Relaxed point defects in In4Pd3Cu (Im-3m)

Each is one defect in a periodic cell, named by the atoms that it adds and removes. Nearby atoms may have rearranged, and its site needn't be the most stable one. Unless it was free, the lattice is the bulk crystal's, which may come from another functional.

One interstitial H atom (CuHIn4Pd3), relaxed in r2SCAN+rVV10 with the lattice free:
9
Lattice="3.1375 3.3244 -3.3444 3.1373 3.3243 3.3446 3.1794 -3.3676 3.3446" pbc="T T T"
In 4.751 4.904 -1.613
Cu 6.163 0.091 -0.008
Pd 6.281 3.021 -0.008
Pd 3.123 3.247 -0.008
In 7.792 4.831 1.639
In 4.751 4.904 1.597
In 4.655 1.507 1.69
H 4.613 3.132 3.337
Pd 6.331 3.158 3.337
